Relaxed structures from a DFT study of N on Si's site next to a vacancy of Si in Si (Fd-3m)

They can include metastable forms and reference structures, such as a clean host or a free molecule. Learned potentials proposed many of the starting structures, and made any amorphous part.

A periodic cell (NSi254, net moment 1 μB), relaxed in HSE06:
255
Lattice="-10.8781 10.8781 10.8781 10.8781 -10.8781 10.8781 10.8781 10.8781 -10.8781" pbc="T T T"
Si 9.517 9.528 -9.505
Si 10.874 8.155 -8.151
Si 8.15 10.892 -8.152
Si 6.794 9.525 -6.793
Si 12.235 9.516 -6.794
Si 8.151 8.157 -5.438
Si 5.449 10.889 -5.423
Si 14.97 4.099 -4.054
Si 6.787 6.787 -4.088
Si 12.241 6.797 -4.08
Si 4.079 9.519 -4.081
Si 9.515 9.522 -4.08
Si 6.818 12.251 -4.054
Si 16.338 2.721 -2.723
Si 8.154 5.436 -2.729
Si 13.607 5.483 -2.681
Si 5.44 8.154 -2.726
Si 10.88 8.162 -2.728
Si 2.726 10.881 -2.715
Si 8.201 10.888 -2.681
Si 5.44 13.619 -2.723
Si 14.965 1.372 -1.358
Si 6.793 4.074 -1.376
Si 12.237 4.087 -1.365
Si 4.076 6.77 -1.392
Si 9.518 6.799 -1.376
Si 1.362 9.516 -1.361
Si 6.806 9.518 -1.364
Si 4.091 12.246 -1.358
Si 4.093 1.374 -1.327
Si 0.001 0.006 0.012
Si 5.449 -0.001 0.014
Si 16.325 0.007 -0.003
Si 2.718 2.73 0.014
Si 8.157 2.722 -0.01
Si 13.599 2.74 0.005
Si 5.441 5.438 -0.01
Si 10.88 5.456 -0.01
Si 2.724 8.143 -0.017
Si 8.175 8.161 -0.01
Si 0.002 10.874 0.002
Si 5.459 10.88 0.005
Si 2.726 13.606 -0.003
Si 0.007 16.308 0.026
Si 12.233 1.366 1.348
Si 9.523 4.088 1.349
Si 1.357 6.794 1.349
Si 6.806 6.804 1.349
Si 4.085 9.514 1.348
Si 4.093 -1.369 1.372
Si 14.959 -1.356 1.357
Si 1.35 1.374 1.372
Si 6.809 1.362 1.365
Si 17.672 1.376 1.363
Si 4.081 4.09 1.365
Si 14.941 4.117 1.379
Si 12.222 6.836 1.364
Si 9.554 9.503 1.364
Si 1.363 12.24 1.357
Si 6.836 12.222 1.379
Si -1.353 14.951 1.374
Si 4.095 14.953 1.363
Si 1.369 17.676 1.373
Si 16.306 -2.716 2.73
Si 2.716 -0.003 2.722
Si 8.167 -0.001 2.722
Si 13.598 0.008 2.717
Si -0.026 2.746 2.721
Si 5.434 2.715 2.718
Si 10.881 2.729 2.714
Si 16.304 2.745 2.721
Si 2.718 5.448 2.722
Si 8.147 5.429 2.71
Si 13.568 5.493 2.734
Si 10.829 8.11 2.736
Si -0.005 8.156 2.714
Si 5.448 8.163 2.714
Si 8.212 10.85 2.734
Si 2.726 10.879 2.717
Si 0.003 13.588 2.73
Si 5.464 13.586 2.721
Si 2.732 16.309 2.726
Si 6.807 -1.366 4.079
Si 12.236 -1.359 4.075
Si -1.388 1.393 4.086
Si 4.075 1.357 4.08
Si 9.528 1.363 4.076
Si 14.961 1.37 4.085
Si 1.352 4.088 4.079
Si 6.792 4.074 4.077
Si 12.23 4.098 4.082
Si -1.374 6.807 4.079
Si 4.082 6.81 4.076
Si 9.494 6.775 4.098
Si 1.36 9.517 4.075
Si 6.816 9.511 4.082
Si -1.367 12.228 4.08
Si 4.089 12.242 4.085
Si 1.365 14.953 4.085
Si -1.368 17.67 4.083
Si 2.733 -2.733 5.436
Si 8.162 -2.729 5.441
Si 13.591 -2.722 5.44
Si -0.014 0.014 5.436
Si 5.441 -0.005 5.434
Si 10.882 0.002 5.443
Si 2.714 2.723 5.434
Si 8.163 2.719 5.432
Si 13.596 2.735 5.437
Si -2.764 2.771 5.439
Si -0.01 5.444 5.442
Si 5.438 5.444 5.432
Si -2.736 8.165 5.436
Si 2.721 8.163 5.443
Si -0.003 10.872 5.44
Si 5.453 10.877 5.437
Si -2.74 13.585 5.429
Si -0.002 16.31 5.44
Si 10.862 5.435 5.456
Si 8.154 8.143 5.456
Si 13.231 8.458 5.453
Si 11.177 10.513 5.453
Si 2.73 13.608 5.455
Si -4.166 12.223 6.72
Si 6.803 -4.089 6.807
Si 12.233 -4.089 6.799
Si 4.081 -1.362 6.796
Si 9.518 -1.362 6.802
Si 1.357 1.363 6.796
Si 6.807 1.358 6.786
Si 12.247 1.364 6.799
Si -1.37 4.084 6.807
Si 4.077 4.088 6.786
Si 9.513 4.072 6.809
Si 14.944 4.114 6.791
Si -4.111 6.816 6.791
Si 1.356 6.799 6.802
Si 6.791 6.794 6.809
Si 12.178 6.842 6.812
Si -1.37 9.514 6.799
Si 4.083 9.528 6.799
Si 9.56 9.459 6.812
Si 1.36 12.238 6.797
Si 6.833 12.226 6.791
Si -1.372 14.947 6.79
Si 13.598 -5.49 8.11
Si 5.455 2.736 8.128
Si 13.585 5.472 8.145
Si -5.484 8.178 8.125
Si -2.771 10.879 8.11
Si 8.191 10.867 8.145
Si -5.45 13.587 8.142
Si 8.166 -5.456 8.153
Si 5.435 -2.718 8.167
Si 10.872 -2.725 8.165
Si 2.726 0.007 8.153
Si 8.154 0.003 8.162
Si 0.001 2.717 8.167
Si 10.885 2.719 8.159
Si -2.738 5.447 8.153
Si 2.721 5.435 8.162
Si 8.159 5.44 8.166
Si 10.843 8.124 8.239
Si -0.006 8.154 8.165
Si 5.438 8.166 8.159
Si -8.137 10.9 8.205
Si 2.721 10.886 8.163
Si -0.005 13.599 8.152
Si 6.791 -6.782 9.528
Si 12.237 -6.823 9.499
Si 9.502 -4.082 9.525
Si 1.362 -1.356 9.508
Si 6.784 -1.352 9.526
Si 4.104 1.385 9.479
Si 9.528 1.358 9.514
Si -4.063 4.072 9.528
Si 1.366 4.065 9.526
Si 6.802 4.083 9.514
Si 12.237 4.095 9.513
Si -6.801 6.807 9.516
Si -1.363 6.783 9.525
Si 4.077 6.81 9.514
Si -9.518 9.52 9.535
Si -4.104 9.518 9.499
Si 1.356 9.521 9.517
Si 6.814 9.518 9.513
Si -1.39 12.235 9.486
Si 4.063 -3.997 9.592
Si -1.278 1.344 9.592
Si 9.493 6.775 9.576
Si 8.156 -8.149 10.875
Si 5.422 -5.408 10.891
Si 10.872 -5.448 10.865
Si 8.131 -2.712 10.889
Si 5.429 0.04 10.871
Si -2.69 2.704 10.891
Si 2.759 2.711 10.87
Si 8.18 2.732 10.865
Si -5.43 5.437 10.875
Si 0.007 5.412 10.889
Si 5.45 5.462 10.865
Si -8.154 8.16 10.89
Si -2.729 8.153 10.865
Si 2.715 8.161 10.88
Si 8.148 8.166 10.904
Si -0.017 10.884 10.861
Si 2.708 -2.58 10.984
Si 0.138 -0.011 10.984
Si 9.48 -6.763 12.242
Si 9.51 -1.359 12.238
Si 6.819 1.38 12.209
Si 4.099 4.1 12.209
Si -4.044 6.761 12.242
Si 1.36 6.792 12.238
Si -1.366 9.516 12.227
Si 6.694 -3.986 12.264
Si -1.267 3.975 12.264
Si 6.792 6.807 12.253
Si 3.929 -1.002 12.37
Si 1.717 1.21 12.37
N 3.04 0.322 13.269
Si 8.094 -5.377 13.595
Si 5.286 -2.56 13.614
Si 8.145 0.004 13.59
Si 0.159 2.567 13.614
Si 5.428 2.709 13.556
Si -2.658 5.375 13.595
Si 2.723 5.426 13.59
Si 8.147 5.429 13.599
Si -5.414 8.134 13.599
Si -0.004 8.155 13.592
Si 3.929 1.21 14.604
Si 6.778 4.06 14.948
Si 6.722 -6.717 14.965
Si 3.857 -3.857 14.984
Si 6.78 -1.351 14.958
Si -1.139 1.138 14.984
Si -3.998 4.003 14.965
Si 1.368 4.061 14.958
Si -6.767 6.771 14.964
Si -1.353 6.785 14.957
Si 4.069 6.793 14.958
Si 5.308 -0.004 16.188
Si 2.715 2.589 16.188
Si 5.315 -5.308 16.297
Si -2.59 2.596 16.297
Si -5.388 5.395 16.317
Si 0.006 5.424 16.314
Si 5.426 5.419 16.307
Si 3.998 -1.33 17.644
Si 1.389 1.279 17.645
Si 4.063 3.994 17.599
Si -1.343 4.049 17.669
Si 0.019 2.676 19.003
Si -1.352 1.358 20.394

A periodic cell (NSi254, charge -1), relaxed in r2SCAN:
255
Lattice="-10.8885 10.8885 10.8885 10.8885 -10.8885 10.8885 10.8885 10.8885 -10.8885" pbc="T T T"
Si 12.238 9.517 -6.813
Si 10.899 5.451 -5.452
Si 8.172 8.177 -5.452
Si 5.46 5.482 -5.408
Si 5.451 10.891 -5.446
Si 9.561 4.098 -4.072
Si 14.974 4.09 -4.08
Si 6.819 6.837 -4.072
Si 12.256 6.809 -4.092
Si 9.53 9.534 -4.092
Si 6.812 12.253 -4.08
Si 16.338 2.724 -2.722
Si 8.169 5.447 -2.727
Si 13.609 5.453 -2.713
Si 5.437 8.18 -2.72
Si 10.879 8.157 -2.739
Si 8.175 10.888 -2.714
Si 5.446 13.617 -2.722
Si 6.802 4.08 -1.377
Si 12.258 4.072 -1.362
Si 4.078 6.809 -1.368
Si 9.522 6.8 -1.366
Si 6.794 9.536 -1.362
Si 12.228 9.506 -1.371
Si 4.079 12.257 -1.364
Si 2.722 2.717 -0.026
Si 8.159 2.716 -0.011
Si 13.62 2.718 0.004
Si 5.437 5.438 -0.011
Si 10.874 5.419 -0.014
Si 2.72 8.17 -0.002
Si 8.14 8.152 -0.014
Si 13.576 8.17 0.02
Si 5.44 10.898 0.004
Si 10.892 10.855 0.02
Si 2.716 13.633 -0.019
Si 1.356 1.364 1.342
Si 6.797 1.355 1.349
Si 17.714 1.364 1.338
Si 4.077 4.075 1.348
Si 12.223 6.776 1.34
Si 9.497 9.502 1.34
Si 4.086 14.993 1.337
Si 1.356 17.701 1.337
Si 12.251 1.36 1.363
Si 9.516 4.07 1.357
Si 14.974 4.085 1.366
Si 1.361 6.799 1.353
Si 6.791 6.795 1.357
Si -1.357 9.532 1.361
Si 4.081 9.53 1.363
Si 1.36 12.26 1.354
Si 6.806 12.252 1.365
Si 10.883 -2.721 2.719
Si 2.714 -0.007 2.71
Si 8.16 0.001 2.717
Si 13.612 -0.002 2.724
Si 19.066 0 2.706
Si -0.009 2.734 2.709
Si 5.441 2.719 2.716
Si 10.885 2.72 2.725
Si 16.345 2.721 2.715
Si 2.723 5.438 2.717
Si 8.168 5.446 2.718
Si 13.605 5.448 2.72
Si 0.002 8.16 2.719
Si 5.441 8.163 2.725
Si 10.889 8.168 2.685
Si 2.719 10.891 2.724
Si 8.169 10.883 2.72
Si -0.007 13.608 2.723
Si 5.442 13.623 2.715
Si 2.722 16.344 2.706
Si -0.02 19.035 2.713
Si 4.085 -4.078 4.077
Si 9.518 -4.076 4.084
Si 6.798 -1.357 4.082
Si 12.236 -1.357 4.09
Si 17.697 -1.358 4.07
Si -1.357 1.364 4.076
Si 4.077 1.356 4.08
Si 9.519 1.362 4.087
Si 14.973 1.364 4.084
Si -4.081 4.088 4.084
Si 1.365 4.076 4.082
Si 6.803 4.082 4.085
Si 12.246 4.086 4.084
Si -1.355 6.797 4.084
Si 4.083 6.797 4.087
Si 9.536 6.815 4.075
Si -4.071 9.533 4.096
Si 1.365 9.514 4.091
Si 6.807 9.524 4.084
Si -1.367 12.246 4.087
Si 4.085 12.252 4.084
Si 1.364 14.975 4.07
Si -1.395 17.66 4.079
Si -4.162 14.892 4.165
Si 5.446 -5.435 5.447
Si 2.728 -2.714 5.442
Si 8.154 -2.715 5.449
Si 13.604 -2.721 5.441
Si 0.008 0.006 5.442
Si 5.442 0.006 5.45
Si -2.713 2.724 5.447
Si 2.727 2.72 5.449
Si 0.007 5.433 5.448
Si 10.896 5.465 5.442
Si -2.718 8.153 5.436
Si 8.186 8.174 5.442
Si 0 10.882 5.442
Si 2.723 13.618 5.442
Si 10.864 0 5.465
Si 8.165 2.727 5.454
Si 13.6 2.723 5.452
Si 5.449 5.444 5.454
Si 2.722 8.142 5.465
Si 5.444 10.878 5.452
Si -2.683 13.628 5.48
Si 12.277 6.902 6.713
Si 9.623 9.555 6.713
Si 6.798 -4.07 6.82
Si 12.238 -4.081 6.802
Si 4.081 -1.353 6.816
Si 9.488 -1.352 6.841
Si 14.966 -1.356 6.798
Si 1.369 1.359 6.816
Si 6.798 1.367 6.823
Si 12.224 1.367 6.824
Si -1.348 4.077 6.82
Si 4.088 4.077 6.823
Si 9.526 4.098 6.816
Si 14.968 4.091 6.802
Si -4.08 6.808 6.798
Si 1.369 6.767 6.841
Si 6.819 6.804 6.816
Si -1.36 9.517 6.803
Si 4.089 9.502 6.824
Si 1.366 12.244 6.798
Si 6.813 12.246 6.802
Si -4.066 12.253 6.775
Si 13.602 5.499 8.113
Si -5.457 8.249 8.058
Si 10.905 8.184 8.132
Si 8.22 10.88 8.113
Si -5.436 13.622 8.129
Si 8.166 -5.443 8.166
Si 13.61 -5.441 8.155
Si 5.435 -2.707 8.194
Si 10.876 -2.719 8.169
Si 2.72 -0.002 8.189
Si 8.109 0.001 8.229
Si 13.606 0.005 8.163
Si 0.014 2.713 8.194
Si 5.438 2.717 8.194
Si 10.85 2.724 8.199
Si -2.721 5.444 8.166
Si 2.723 5.387 8.23
Si 8.154 5.432 8.196
Si 5.445 8.127 8.2
Si 0.002 8.155 8.169
Si -2.722 10.89 8.154
Si 2.727 10.884 8.164
Si 0.014 13.604 8.169
Si 6.805 -6.795 9.53
Si 12.247 -6.809 9.499
Si 4.074 -4.068 9.548
Si 9.509 -4.073 9.534
Si 12.245 -1.356 9.524
Si -1.347 1.353 9.548
Si -4.074 4.083 9.531
Si 12.24 4.117 9.502
Si -1.351 6.788 9.534
Si 9.536 6.815 9.51
Si -6.796 6.859 9.461
Si -4.088 9.526 9.5
Si 1.365 9.523 9.525
Si 6.838 9.518 9.502
Si -1.359 12.245 9.52
Si 4.09 12.246 9.525
Si -6.797 12.258 9.487
Si 6.716 -1.336 9.63
Si 4.08 1.358 9.564
Si 9.465 1.37 9.592
Si 1.385 3.995 9.63
Si 6.787 4.066 9.581
Si 4.091 6.742 9.593
Si -8.168 8.183 10.849
Si 8.195 -8.166 10.851
Si 5.44 -5.431 10.897
Si 10.882 -5.447 10.873
Si 8.145 -2.708 10.903
Si 10.885 0.004 10.887
Si -2.709 2.719 10.898
Si 0.013 5.423 10.903
Si 10.865 5.439 10.889
Si -5.444 5.475 10.85
Si 8.161 8.143 10.889
Si -2.725 8.161 10.874
Si 2.726 8.162 10.888
Si -5.45 10.889 10.863
Si 0.002 10.888 10.886
Si 5.466 10.883 10.87
Si 5.313 0.021 11.049
Si 2.742 2.591 11.049
Si 8.057 2.68 11.005
Si 5.402 5.334 11.006
Si 9.504 -6.78 12.242
Si -4.059 6.783 12.242
Si 1.366 6.808 12.25
Si -6.803 9.522 12.231
Si -1.367 9.528 12.241
Si 4.093 9.527 12.242
Si 9.534 9.523 12.225
Si 6.729 -4.006 12.266
Si -1.284 4.007 12.267
Si 9.491 4.068 12.263
Si 6.789 6.77 12.263
Si 3.741 -1.217 12.408
Si 1.504 1.02 12.409
Si 6.633 1.374 12.476
Si 4.096 3.908 12.478
N 2.396 -0.325 13.29
Si 8.126 -5.404 13.605
Si 5.331 -2.605 13.629
Si 8.164 -0.014 13.609
Si 0.117 2.611 13.631
Si -2.682 5.405 13.605
Si 2.708 5.44 13.611
Si 8.097 5.375 13.641
Si -5.433 8.158 13.598
Si 5.441 8.16 13.611
Si 5.148 2.419 14.196
Si 1.501 -1.219 14.617
Si 4.085 -4.076 14.964
Si -1.355 1.364 14.964
Si -4.08 4.086 14.972
Si 1.368 4.094 14.989
Si 4.08 6.8 14.975
Si 5.505 0.248 16.061
Si 2.972 2.777 16.06
Si 2.751 -2.58 16.184
Si 0.14 0.029 16.184
Si 5.442 -5.441 16.328
Si -2.719 2.721 16.328
Si -0.014 5.449 16.324
Si 4.155 -1.192 17.495
Si 1.529 1.433 17.495
Si -1.359 4.087 17.686
Si 4.081 4.102 17.664
Si 2.762 0.041 18.949
Si 0.081 2.709 18.946
Si 1.395 -1.327 20.346
Si -1.309 1.371 20.35
Si 0.016 -0.001 21.737

A periodic cell (NSi254, charge -1, net moment 2 μB), relaxed in r2SCAN:
255
Lattice="-10.8885 10.8885 10.8885 10.8885 -10.8885 10.8885 10.8885 10.8885 -10.8885" pbc="T T T"
Si 9.53 9.534 -9.53
Si 8.165 10.893 -8.167
Si 6.807 9.53 -6.802
Si 12.247 9.526 -6.806
Si 10.884 5.441 -5.44
Si 8.162 8.163 -5.44
Si 5.46 10.894 -5.428
Si 14.972 4.112 -4.054
Si 6.798 6.793 -4.085
Si 12.247 6.807 -4.076
Si 4.091 9.525 -4.079
Si 9.529 9.526 -4.076
Si 6.834 12.25 -4.054
Si 10.885 2.735 -2.716
Si 16.34 2.729 -2.722
Si 8.167 5.446 -2.717
Si 13.612 5.492 -2.673
Si 5.456 8.164 -2.716
Si 10.89 8.169 -2.714
Si 2.726 10.889 -2.722
Si 8.214 10.891 -2.673
Si 5.45 13.619 -2.722
Si 14.972 1.369 -1.361
Si 6.795 4.074 -1.379
Si 4.083 6.776 -1.391
Si 1.363 9.524 -1.364
Si 4.091 12.251 -1.361
Si 1.365 14.976 -1.366
Si 12.243 4.107 -1.342
Si 9.53 6.809 -1.349
Si 6.829 9.521 -1.342
Si 16.333 0.003 -0.001
Si 2.721 2.72 -0.012
Si 8.165 2.73 -0.007
Si 13.61 2.733 0.002
Si 5.452 5.444 -0.007
Si 10.906 5.488 0.035
Si 2.726 8.15 -0.017
Si 8.209 8.184 0.035
Si 0.002 10.884 0.002
Si 5.455 10.889 0.002
Si 2.725 13.612 -0.001
Si 0.005 16.334 0.002
Si 14.969 -1.358 1.362
Si 1.354 1.37 1.356
Si 6.804 1.363 1.352
Si 12.242 1.365 1.352
Si 17.693 1.369 1.359
Si 4.084 4.083 1.352
Si 9.531 4.099 1.359
Si 14.959 4.101 1.373
Si 1.358 6.8 1.352
Si 6.82 6.81 1.359
Si 12.219 6.885 1.444
Si 4.087 9.521 1.352
Si 9.607 9.498 1.445
Si 1.363 12.248 1.362
Si 6.823 12.238 1.373
Si -1.352 14.976 1.363
Si 4.091 14.972 1.359
Si 1.367 17.697 1.359
Si 16.33 -2.72 2.726
Si 2.72 -0.001 2.717
Si 8.165 0 2.717
Si 13.608 0.005 2.723
Si -0.018 2.739 2.717
Si 5.444 2.723 2.718
Si 10.891 2.731 2.719
Si 16.33 2.733 2.721
Si 2.722 5.444 2.717
Si 8.178 5.457 2.731
Si 13.603 5.475 2.729
Si -0.002 8.163 2.72
Si 5.452 8.169 2.719
Si 2.726 10.887 2.723
Si 8.197 10.881 2.729
Si 0.002 13.609 2.726
Si 5.455 13.609 2.721
Si 2.726 16.333 2.721
Si -0.003 19.052 2.72
Si 10.984 8.262 2.922
Si 6.806 -1.364 4.08
Si 12.247 -1.361 4.084
Si -1.367 1.37 4.085
Si 4.081 1.36 4.08
Si 9.53 1.363 4.076
Si 14.979 1.365 4.089
Si 1.357 4.085 4.08
Si 6.808 4.087 4.078
Si 12.247 4.097 4.084
Si -1.37 6.807 4.084
Si 4.084 6.809 4.076
Si 9.545 6.824 4.093
Si 14.886 6.885 4.113
Si 1.36 9.526 4.084
Si 6.818 9.526 4.084
Si -1.366 12.247 4.082
Si 9.606 12.166 4.112
Si 4.087 12.258 4.089
Si 1.363 14.974 4.086
Si -1.367 17.689 4.084
Si 13.408 8.264 5.346
Si 10.983 10.689 5.349
Si 2.723 -2.725 5.445
Si 8.162 -2.727 5.447
Si 13.611 -2.724 5.447
Si -0.004 0.002 5.445
Si 5.441 -0.004 5.441
Si 10.885 0.001 5.446
Si -2.73 2.735 5.446
Si 2.717 2.72 5.441
Si 8.167 2.72 5.438
Si 13.612 2.731 5.441
Si -0.005 5.441 5.447
Si 5.441 5.445 5.438
Si -2.732 8.169 5.442
Si 2.723 8.164 5.446
Si -0.002 10.89 5.447
Si 5.452 10.891 5.441
Si -2.742 13.6 5.437
Si 10.875 5.44 5.456
Si 8.161 8.154 5.456
Si 2.726 13.627 5.46
Si -4.171 12.229 6.722
Si 6.798 -4.082 6.817
Si 12.247 -4.091 6.803
Si 4.08 -1.36 6.809
Si 9.522 -1.362 6.81
Si 1.361 1.358 6.809
Si 6.808 1.359 6.795
Si 12.255 1.363 6.801
Si -1.36 4.077 6.817
Si 4.08 4.087 6.795
Si 9.524 4.075 6.807
Si 14.973 4.099 6.8
Si -4.097 6.809 6.801
Si 1.359 6.801 6.81
Si 6.796 6.803 6.807
Si 12.239 6.824 6.786
Si -1.37 9.526 6.803
Si 4.084 9.534 6.801
Si 9.545 9.517 6.787
Si 1.358 12.259 6.81
Si 6.82 12.251 6.8
Si -1.374 14.965 6.803
Si 13.612 -5.494 8.118
Si 5.455 2.734 8.146
Si -5.48 8.185 8.122
Si -2.772 10.891 8.118
Si -5.46 13.596 8.141
Si 8.167 -5.449 8.164
Si 5.433 -2.716 8.185
Si 10.884 -2.727 8.169
Si 2.725 0.004 8.175
Si 8.157 0.002 8.174
Si 0.005 2.712 8.185
Si 10.893 2.72 8.165
Si -2.728 5.446 8.164
Si 2.723 5.436 8.175
Si 8.168 5.446 8.164
Si 13.601 5.457 8.153
Si -0.005 8.163 8.169
Si 5.441 8.172 8.165
Si 10.875 8.154 8.17
Si 2.722 10.893 8.166
Si 8.178 10.88 8.153
Si 6.795 -6.787 9.536
Si 12.243 -6.825 9.503
Si 9.514 -4.082 9.533
Si 1.362 -1.359 9.539
Si 6.787 -1.352 9.544
Si 4.104 1.382 9.508
Si 9.536 1.359 9.523
Si -4.066 4.074 9.536
Si 1.369 4.066 9.544
Si 6.811 4.09 9.521
Si -6.804 6.81 9.512
Si -1.36 6.793 9.533
Si 4.08 6.815 9.523
Si 9.524 6.803 9.535
Si -4.104 9.521 9.503
Si 1.357 9.53 9.525
Si 6.808 9.532 9.523
Si 12.247 9.526 9.513
Si -6.818 12.238 9.509
Si -1.392 12.25 9.498
Si 4.061 -4 9.614
Si -1.279 1.34 9.614
Si 8.165 -8.159 10.88
Si 10.885 -5.451 10.875
Si 5.429 -5.419 10.903
Si 8.146 -2.716 10.898
Si 5.43 0.031 10.901
Si -2.697 2.707 10.903
Si 2.752 2.709 10.901
Si 8.185 2.734 10.876
Si -5.438 5.444 10.88
Si 0.005 5.425 10.898
Si 5.455 5.464 10.876
Si -8.165 8.169 10.879
Si -2.73 8.164 10.875
Si 2.717 8.169 10.89
Si 8.167 8.172 10.89
Si -5.447 10.889 10.877
Si -0.018 10.894 10.871
Si 2.701 -2.594 11.018
Si 0.127 -0.02 11.018
Si 9.497 -6.776 12.248
Si 6.824 1.382 12.228
Si 4.103 4.102 12.228
Si -4.055 6.776 12.248
Si -6.798 9.521 12.245
Si -1.367 9.525 12.24
Si 6.717 -4 12.27
Si 9.522 -1.36 12.252
Si -1.279 3.996 12.27
Si 1.361 6.801 12.252
Si 6.808 6.815 12.251
Si 3.929 -1.022 12.403
Si 1.7 1.207 12.403
N 3.046 0.324 13.286
Si 8.116 -5.396 13.608
Si 5.313 -2.594 13.631
Si 8.157 0.004 13.606
Si 0.127 2.592 13.63
Si 5.43 2.709 13.579
Si -2.675 5.395 13.607
Si 2.726 5.435 13.606
Si 8.157 5.436 13.608
Si -5.428 8.15 13.605
Si -0.004 8.165 13.608
Si 3.928 1.207 14.632
Si 6.784 -6.781 14.977
Si 6.793 -1.359 14.969
Si -4.06 4.063 14.977
Si 1.362 4.072 14.969
Si 6.787 4.066 14.963
Si -6.797 6.8 14.973
Si -1.36 6.797 14.973
Si 4.08 6.801 14.97
Si 5.313 -0.02 16.204
Si 2.701 2.592 16.204
Si 5.408 -5.4 16.314
Si -2.679 2.687 16.314
Si -5.432 5.438 16.335
Si 0.002 5.436 16.33
Si 5.433 5.425 16.326
Si 3.998 -1.391 17.613
Si 1.331 1.278 17.614
Si 4.061 3.996 17.61
Si -1.358 4.071 17.689
Si 2.714 -0.007 19.023
Si 0.017 2.687 19.011
Si -1.357 1.363 20.4
Si 0.002 0.003 21.768
